Relaxed structures from a DFT study of HBr adsorbed on hydroxylated monoclinic HfO2(-111), with 2.3 terminal OH and 2.3 bridging OH per nm²

They can include metastable forms and reference structures, such as a clean host or a free molecule. Learned potentials proposed many of the starting structures, and made any amorphous part.

A slab (BrH13Hf36O78), relaxed in r2SCAN+rVV10 with the first 45 atoms held:
128
Lattice="11.8704 0 0 -4.9449 11.0328 0 0 0 28" pbc="T T F"
H 5.751 0.775 5.004
H 0.148 4.439 5
H 6.411 8.122 5.001
O 6.536 0.742 5.556
O 0.933 4.409 5.553
O 7.196 8.091 5.554
H 7.313 2.317 5.789
H 1.708 5.995 5.787
H -3.897 9.674 5.787
O 7.827 3.063 6.194
O 2.221 6.74 6.193
O -3.384 10.418 6.194
O 10.59 0.437 6.717
O 4.985 4.115 6.717
O -0.62 7.793 6.717
O 4.18 0.523 6.891
O -1.425 4.201 6.891
O 4.84 7.878 6.891
O 1.743 1.992 7.309
Hf 9.5 2.307 7.263
O 8.008 5.67 7.308
Hf 3.895 5.984 7.263
O 2.403 9.348 7.307
Hf -1.71 9.662 7.263
Hf 6.26 0.164 7.485
O 8.253 0.694 7.528
Hf 3.756 2.563 7.468
Hf 0.655 3.841 7.484
O 2.648 4.372 7.528
Hf -1.849 6.241 7.467
Hf 6.92 7.519 7.484
O -2.957 8.05 7.527
Hf 4.416 9.918 7.467
Hf 0.508 0.409 7.787
Hf 6.774 4.087 7.787
Hf 1.168 7.764 7.787
O 5.817 2.115 8.188
O 0.213 5.793 8.187
O 6.478 9.47 8.187
O -0.555 2.245 8.378
O 5.71 5.923 8.378
O 0.104 9.6 8.378
O 8.502 3.201 8.729
O 2.897 6.879 8.728
O -2.708 10.556 8.728
O 3.699 2.758 9.434
O -1.907 6.432 9.436
O 4.357 10.123 9.431
O 6.613 0.147 9.785
O 1.007 3.837 9.803
O 7.272 7.498 9.788
O 0.203 0.307 9.944
O 6.467 3.976 9.937
O 0.865 7.644 9.938
Hf 5.499 1.972 10.294
Hf -0.122 5.654 10.294
Hf 6.154 9.337 10.291
Hf 5.994 5.95 10.545
Hf 0.392 9.628 10.546
O 4.231 0.409 10.626
Hf -0.274 2.287 10.605
O -1.383 4.092 10.626
O 4.884 7.767 10.603
O 9.63 1.685 10.698
O 4.006 5.356 10.671
Hf 2.914 7.183 10.74
O -1.584 9.03 10.664
Hf -2.699 10.845 10.743
Hf 8.515 3.495 10.761
Hf 8.36 0.118 10.985
Hf 2.76 3.78 10.977
Hf -2.852 7.477 10.982
O 1.781 1.79 11.344
O 2.426 9.146 11.34
O 8.025 5.469 11.358
O 7.245 1.956 11.498
O 1.625 5.628 11.547
O -3.974 9.314 11.487
O 4.553 3.007 11.836
O 5.204 10.352 11.834
O -1.04 6.677 11.853
O -0.244 2.574 12.637
O 5.953 6.193 12.577
O 0.365 9.845 12.579
O 3.203 7.206 12.895
O -2.408 10.871 12.914
O 8.804 3.54 12.968
O 2.434 3.647 13.086
O -3.192 7.363 13.051
O 3.049 10.981 13.067
Hf 1.474 1.657 13.48
Hf 7.718 5.363 13.507
Hf 2.133 9.038 13.507
O 5.595 1.374 13.692
Hf 1.988 5.615 13.701
O 6.259 8.725 13.72
Hf 7.605 1.912 13.807
Hf 4.507 3.187 13.797
Hf -1.108 6.913 13.812
Hf -3.624 9.272 13.811
Hf 5.147 10.554 13.795
O 0.014 5.06 13.88
O 0.25 0.078 14.026
O 6.491 3.765 13.999
Hf 5.003 7.151 14.044
O 0.933 7.428 14.037
Hf -0.594 10.818 14.034
Hf -1.327 3.507 14.195
O 9.677 1.495 14.253
O 3.986 5.257 14.438
O -1.549 8.921 14.416
O -2.359 5.437 14.493
O 3.279 1.648 14.57
O 3.921 9 14.57
O 0.535 2.663 15.136
O 6.661 6.385 15.098
O 1.083 10.068 15.092
H 7.183 7.124 15.513
H 1.606 10.805 15.509
O 7.305 1.319 15.706
O 7.954 8.669 15.729
H 1.243 4.056 15.764
O 1.752 4.914 15.822
H 0.258 2.135 15.896
H 2.613 4.727 16.215
H 8.017 1.49 16.335
H -3.143 8.614 16.295
Br 9.895 3.38 16.781
